Relaxed structures from a DFT study of Rh(cyclo[CCHCHCHCH])(CO)2 adsorbed on Rh(111)

They can include metastable forms and reference structures, such as a clean host or a free molecule. Learned potentials proposed many of the starting structures, and made any amorphous part.

A slab (C7H4O2Rh101), relaxed in rev-vdW-DF2 with the first 50 atoms held:
114
Lattice="13.4753 0 0 -6.7377 11.67 0 0 0 22.5" pbc="T T F"
Rh 0 1.556 6
Rh 2.695 1.556 6
Rh 5.39 1.556 6
Rh 8.085 1.556 6
Rh 10.78 1.556 6
Rh -1.347 3.89 6
Rh 1.348 3.89 6
Rh 4.043 3.89 6
Rh 6.738 3.89 6
Rh 9.433 3.89 6
Rh -2.695 6.224 6
Rh 0 6.224 6
Rh 2.695 6.224 6
Rh 5.39 6.224 6
Rh 8.085 6.224 6
Rh -4.043 8.558 6
Rh -1.347 8.558 6
Rh 1.348 8.558 6
Rh 4.043 8.558 6
Rh 6.738 8.558 6
Rh -5.39 10.892 6
Rh -2.695 10.892 6
Rh 0 10.892 6
Rh 2.695 10.892 6
Rh 5.39 10.892 6
Rh 1.348 0.778 8.2
Rh 4.043 0.778 8.2
Rh 6.738 0.778 8.2
Rh 9.433 0.778 8.2
Rh 12.128 0.778 8.2
Rh 0 3.112 8.2
Rh 2.695 3.112 8.2
Rh 5.39 3.112 8.2
Rh 8.085 3.112 8.2
Rh 10.78 3.112 8.2
Rh -1.347 5.446 8.2
Rh 1.348 5.446 8.2
Rh 4.043 5.446 8.2
Rh 6.738 5.446 8.2
Rh 9.433 5.446 8.2
Rh -2.695 7.78 8.2
Rh 0 7.78 8.2
Rh 2.695 7.78 8.2
Rh 5.39 7.78 8.2
Rh 8.085 7.78 8.2
Rh -4.043 10.114 8.2
Rh -1.347 10.114 8.2
Rh 1.348 10.114 8.2
Rh 4.043 10.114 8.2
Rh 6.738 10.114 8.2
Rh 5.386 4.653 10.336
Rh 2.688 9.332 10.348
Rh 2.694 0.021 10.388
Rh 5.382 0.017 10.381
Rh 8.078 -0.001 10.358
Rh -1.344 2.333 10.354
Rh 1.363 2.332 10.376
Rh 4.04 2.346 10.388
Rh 6.718 2.325 10.383
Rh 9.426 2.331 10.357
Rh 0.01 4.665 10.358
Rh 2.698 4.667 10.367
Rh 8.074 4.664 10.356
Rh 10.778 4.667 10.352
Rh -1.344 7.002 10.358
Rh 1.368 6.991 10.387
Rh 4.034 6.995 10.373
Rh 6.724 7.003 10.378
Rh 9.426 7.005 10.352
Rh -5.394 9.342 10.359
Rh -2.699 9.35 10.363
Rh 0 9.337 10.366
Rh 5.385 9.328 10.375
Rh -6.735 11.668 10.356
Rh 4.04 11.664 10.358
Rh -0.022 1.547 12.524
Rh 8.103 1.547 12.525
Rh 10.774 1.557 12.525
Rh -1.366 3.888 12.521
Rh 1.286 3.884 12.512
Rh 4.062 3.9 12.55
Rh 6.786 3.902 12.513
Rh 9.443 3.888 12.524
Rh -2.7 6.223 12.523
Rh -0.034 6.224 12.525
Rh 5.435 6.224 12.547
Rh 8.126 6.212 12.53
Rh -4.053 8.547 12.525
Rh -1.355 8.551 12.527
Rh 1.347 8.57 12.526
Rh -5.415 10.874 12.532
Rh -2.699 10.85 12.522
Rh 0.01 10.884 12.527
Rh 2.702 10.889 12.522
Rh 5.387 10.928 12.535
Rh 4.031 8.584 12.619
Rh 2.666 1.542 12.704
Rh 5.404 1.53 12.716
Rh 2.62 6.223 12.727
Rh 6.747 8.571 12.668
C 5.388 7.763 13.94
C 4.1 3.398 14.543
C 5.23 2.438 14.691
C 2.868 2.585 14.667
C 2.489 5.984 14.655
C 4.7 1.106 14.783
C 3.227 1.196 14.775
Rh 4.391 5.377 14.761
H 1.916 3.002 15.003
H 6.215 2.733 15.059
O 5.209 7.481 15.126
H 5.23 0.255 15.213
H 2.598 0.425 15.223
O 1.785 6.055 15.605

A slab (C7H4O2Rh101), relaxed in rev-vdW-DF2 with the first 50 atoms held:
114
Lattice="13.4753 0 0 -6.7377 11.67 0 0 0 22.5" pbc="T T F"
Rh 0 1.556 6
Rh 2.695 1.556 6
Rh 5.39 1.556 6
Rh 8.085 1.556 6
Rh 10.78 1.556 6
Rh -1.347 3.89 6
Rh 1.348 3.89 6
Rh 4.043 3.89 6
Rh 6.738 3.89 6
Rh 9.433 3.89 6
Rh -2.695 6.224 6
Rh 0 6.224 6
Rh 2.695 6.224 6
Rh 5.39 6.224 6
Rh 8.085 6.224 6
Rh -4.043 8.558 6
Rh -1.347 8.558 6
Rh 1.348 8.558 6
Rh 4.043 8.558 6
Rh 6.738 8.558 6
Rh -5.39 10.892 6
Rh -2.695 10.892 6
Rh 0 10.892 6
Rh 2.695 10.892 6
Rh 5.39 10.892 6
Rh 1.348 0.778 8.2
Rh 4.043 0.778 8.2
Rh 6.738 0.778 8.2
Rh 9.433 0.778 8.2
Rh 12.128 0.778 8.2
Rh 0 3.112 8.2
Rh 2.695 3.112 8.2
Rh 5.39 3.112 8.2
Rh 8.085 3.112 8.2
Rh 10.78 3.112 8.2
Rh -1.347 5.446 8.2
Rh 1.348 5.446 8.2
Rh 4.043 5.446 8.2
Rh 6.738 5.446 8.2
Rh 9.433 5.446 8.2
Rh -2.695 7.78 8.2
Rh 0 7.78 8.2
Rh 2.695 7.78 8.2
Rh 5.39 7.78 8.2
Rh 8.085 7.78 8.2
Rh -4.043 10.114 8.2
Rh -1.347 10.114 8.2
Rh 1.348 10.114 8.2
Rh 4.043 10.114 8.2
Rh 6.738 10.114 8.2
Rh 1.34 7.007 10.348
Rh 0 0.004 10.357
Rh 2.692 0.022 10.387
Rh 5.384 0.002 10.356
Rh -1.343 2.336 10.356
Rh 1.357 2.339 10.375
Rh 4.029 2.335 10.379
Rh 6.727 2.334 10.361
Rh 9.43 2.333 10.354
Rh -2.692 4.669 10.355
Rh 0.014 4.668 10.392
Rh 2.697 4.66 10.364
Rh 5.373 4.67 10.377
Rh 8.074 4.669 10.357
Rh -4.041 7.001 10.36
Rh -1.324 6.985 10.403
Rh 4.04 6.999 10.359
Rh 6.73 7.005 10.353
Rh -5.391 9.34 10.356
Rh -2.696 9.335 10.362
Rh -0.003 9.331 10.358
Rh 2.689 9.32 10.373
Rh 5.39 9.33 10.352
Rh 1.343 11.664 10.358
Rh 4.039 11.663 10.357
Rh -0.044 1.522 12.518
Rh 5.415 1.537 12.521
Rh 10.763 1.548 12.523
Rh 8.084 1.551 12.524
Rh -1.403 3.87 12.515
Rh 6.738 3.888 12.526
Rh 9.415 3.883 12.524
Rh -2.736 6.217 12.53
Rh 2.685 6.236 12.5
Rh 8.072 6.224 12.53
Rh -4.049 8.555 12.527
Rh -1.372 8.579 12.537
Rh 1.309 8.579 12.544
Rh 6.764 8.576 12.523
Rh -5.399 10.875 12.524
Rh -2.7 10.883 12.527
Rh -0.005 10.892 12.528
Rh 2.689 10.889 12.531
Rh 5.379 10.88 12.533
Rh 1.313 3.855 12.633
Rh 4.038 3.866 12.579
Rh 5.425 6.217 12.612
Rh 4.046 8.593 12.622
Rh 2.686 1.529 12.734
Rh -0.069 6.235 12.752
C 4.061 6.994 13.881
C 3.459 3.713 14.622
C 2.067 4.254 14.64
C 3.332 2.249 14.745
C 1.156 3.136 14.705
C -0.288 5.999 14.701
C 1.945 1.891 14.77
Rh 1.674 6.189 14.799
H 4.133 1.622 15.14
H 0.131 3.193 15.074
H 4.269 4.243 15.134
O 3.787 6.86 15.083
H 1.555 0.971 15.208
O -1.106 5.838 15.543

A slab (C7H4O2Rh101), relaxed in rev-vdW-DF2 with the first 50 atoms held:
114
Lattice="13.4753 0 0 -6.7377 11.67 0 0 0 22.5" pbc="T T F"
Rh 0 1.556 6
Rh 2.695 1.556 6
Rh 5.39 1.556 6
Rh 8.085 1.556 6
Rh 10.78 1.556 6
Rh -1.347 3.89 6
Rh 1.348 3.89 6
Rh 4.043 3.89 6
Rh 6.738 3.89 6
Rh 9.433 3.89 6
Rh -2.695 6.224 6
Rh 0 6.224 6
Rh 2.695 6.224 6
Rh 5.39 6.224 6
Rh 8.085 6.224 6
Rh -4.043 8.558 6
Rh -1.347 8.558 6
Rh 1.348 8.558 6
Rh 4.043 8.558 6
Rh 6.738 8.558 6
Rh -5.39 10.892 6
Rh -2.695 10.892 6
Rh 0 10.892 6
Rh 2.695 10.892 6
Rh 5.39 10.892 6
Rh 1.348 0.778 8.2
Rh 4.043 0.778 8.2
Rh 6.738 0.778 8.2
Rh 9.433 0.778 8.2
Rh 12.128 0.778 8.2
Rh 0 3.112 8.2
Rh 2.695 3.112 8.2
Rh 5.39 3.112 8.2
Rh 8.085 3.112 8.2
Rh 10.78 3.112 8.2
Rh -1.347 5.446 8.2
Rh 1.348 5.446 8.2
Rh 4.043 5.446 8.2
Rh 6.738 5.446 8.2
Rh 9.433 5.446 8.2
Rh -2.695 7.78 8.2
Rh 0 7.78 8.2
Rh 2.695 7.78 8.2
Rh 5.39 7.78 8.2
Rh 8.085 7.78 8.2
Rh -4.043 10.114 8.2
Rh -1.347 10.114 8.2
Rh 1.348 10.114 8.2
Rh 4.043 10.114 8.2
Rh 6.738 10.114 8.2
Rh 0.01 0.005 10.393
Rh -1.331 2.32 10.379
Rh 1.346 2.329 10.365
Rh 4.048 2.338 10.354
Rh 6.745 2.331 10.361
Rh 9.436 2.334 10.359
Rh 0 4.663 10.354
Rh 2.697 4.664 10.353
Rh 5.397 4.656 10.361
Rh 8.09 4.659 10.358
Rh 10.783 4.656 10.36
Rh -4.04 7.005 10.357
Rh -1.35 7.012 10.358
Rh 1.345 7.008 10.359
Rh 4.045 6.999 10.356
Rh 6.741 6.999 10.356
Rh -5.392 9.346 10.37
Rh -0.005 9.346 10.374
Rh 2.69 9.339 10.357
Rh 5.393 9.338 10.356
Rh -2.699 9.36 10.384
Rh -4.043 11.666 10.377
Rh -1.342 11.667 10.366
Rh 1.329 11.665 10.386
Rh 4.038 11.668 10.365
Rh 10.792 1.544 12.533
Rh 2.684 1.596 12.511
Rh 5.375 1.592 12.54
Rh -1.332 3.88 12.529
Rh 1.339 3.929 12.52
Rh 4.022 3.931 12.515
Rh 9.471 3.902 12.526
Rh -2.688 6.208 12.526
Rh -0.003 6.222 12.525
Rh 2.695 6.227 12.523
Rh 5.395 6.218 12.529
Rh 8.087 6.207 12.534
Rh -4.05 8.507 12.514
Rh -1.367 8.516 12.528
Rh 1.357 8.544 12.525
Rh 4.039 8.544 12.525
Rh 6.718 8.519 12.522
Rh 2.692 10.88 12.534
Rh 5.354 10.867 12.527
Rh 8.128 1.541 12.606
Rh 6.754 3.922 12.644
Rh -2.69 10.906 12.623
Rh 0.032 1.548 12.693
Rh -5.439 10.806 12.669
Rh -0.014 10.833 12.733
C 6.782 2.344 13.909
C 3.143 0.125 14.513
C 2.375 1.397 14.568
C -0.458 10.511 14.614
C 0.924 1.095 14.667
C -4.595 10.726 14.681
Rh 5.107 0.458 14.789
C -5.91 11.304 14.755
H 2.784 2.301 15.032
H -4.34 9.72 15.018
O 6.661 2.087 15.111
H 6.689 10.79 15.15
H 0.258 1.733 15.261
O -0.244 9.815 15.55

A slab (C7H4O2Rh101), relaxed in rev-vdW-DF2 with the first 50 atoms held:
114
Lattice="13.4753 0 0 -6.7377 11.67 0 0 0 22.5" pbc="T T F"
Rh 0 1.556 6
Rh 2.695 1.556 6
Rh 5.39 1.556 6
Rh 8.085 1.556 6
Rh 10.78 1.556 6
Rh -1.347 3.89 6
Rh 1.348 3.89 6
Rh 4.043 3.89 6
Rh 6.738 3.89 6
Rh 9.433 3.89 6
Rh -2.695 6.224 6
Rh 0 6.224 6
Rh 2.695 6.224 6
Rh 5.39 6.224 6
Rh 8.085 6.224 6
Rh -4.043 8.558 6
Rh -1.347 8.558 6
Rh 1.348 8.558 6
Rh 4.043 8.558 6
Rh 6.738 8.558 6
Rh -5.39 10.892 6
Rh -2.695 10.892 6
Rh 0 10.892 6
Rh 2.695 10.892 6
Rh 5.39 10.892 6
Rh 1.348 0.778 8.2
Rh 4.043 0.778 8.2
Rh 6.738 0.778 8.2
Rh 9.433 0.778 8.2
Rh 12.128 0.778 8.2
Rh 0 3.112 8.2
Rh 2.695 3.112 8.2
Rh 5.39 3.112 8.2
Rh 8.085 3.112 8.2
Rh 10.78 3.112 8.2
Rh -1.347 5.446 8.2
Rh 1.348 5.446 8.2
Rh 4.043 5.446 8.2
Rh 6.738 5.446 8.2
Rh 9.433 5.446 8.2
Rh -2.695 7.78 8.2
Rh 0 7.78 8.2
Rh 2.695 7.78 8.2
Rh 5.39 7.78 8.2
Rh 8.085 7.78 8.2
Rh -4.043 10.114 8.2
Rh -1.347 10.114 8.2
Rh 1.348 10.114 8.2
Rh 4.043 10.114 8.2
Rh 6.738 10.114 8.2
Rh 8.082 4.665 10.349
Rh -1.336 2.319 10.38
Rh 1.327 2.32 10.385
Rh 4.028 2.329 10.362
Rh 6.733 2.336 10.357
Rh 9.438 2.331 10.366
Rh 0 4.663 10.353
Rh 2.693 4.668 10.36
Rh 5.388 4.677 10.358
Rh 10.78 4.663 10.364
Rh -1.352 7.002 10.359
Rh 1.35 7.003 10.357
Rh 4.044 7.019 10.383
Rh 6.737 6.998 10.357
Rh 9.426 7.004 10.37
Rh -5.394 9.342 10.381
Rh -2.701 9.34 10.351
Rh -0.001 9.335 10.362
Rh 2.713 9.326 10.391
Rh 5.38 9.356 10.357
Rh -4.058 11.664 10.366
Rh -1.357 11.669 10.358
Rh 1.35 11.666 10.359
Rh 4.046 11.665 10.363
Rh 6.733 11.667 10.373
Rh 2.72 1.573 12.52
Rh 5.388 1.558 12.528
Rh 8.066 1.564 12.527
Rh 10.742 1.576 12.517
Rh -1.343 3.904 12.524
Rh 1.343 3.902 12.529
Rh 4.042 3.889 12.528
Rh 6.734 3.9 12.527
Rh 9.425 3.9 12.525
Rh -2.664 6.201 12.533
Rh -0.002 6.225 12.526
Rh 2.676 6.207 12.536
Rh 6.744 8.528 12.503
Rh -1.363 8.555 12.525
Rh 1.314 8.554 12.53
Rh -2.695 10.886 12.524
Rh -0.015 10.901 12.528
Rh 2.65 10.911 12.518
Rh 5.363 6.195 12.553
Rh 8.094 6.193 12.643
Rh -4.012 8.552 12.634
Rh -5.384 10.903 12.591
Rh 5.376 10.916 12.623
Rh 0.001 1.566 12.738
Rh 3.99 8.553 12.742
C 8.136 7.762 13.934
C 6.111 10.497 14.631
C -5.97 11.034 14.625
C 0.644 0.83 14.749
C 3.752 8.743 14.694
C 5.203 11.617 14.707
C 12.732 1.19 14.777
Rh 5.713 8.556 14.798
O 7.832 7.904 15.123
H 4.172 11.562 15.061
H 1.445 1.451 15.151
H -1.133 2.111 15.212
H -5.169 10.505 15.151
O 2.931 8.877 15.538
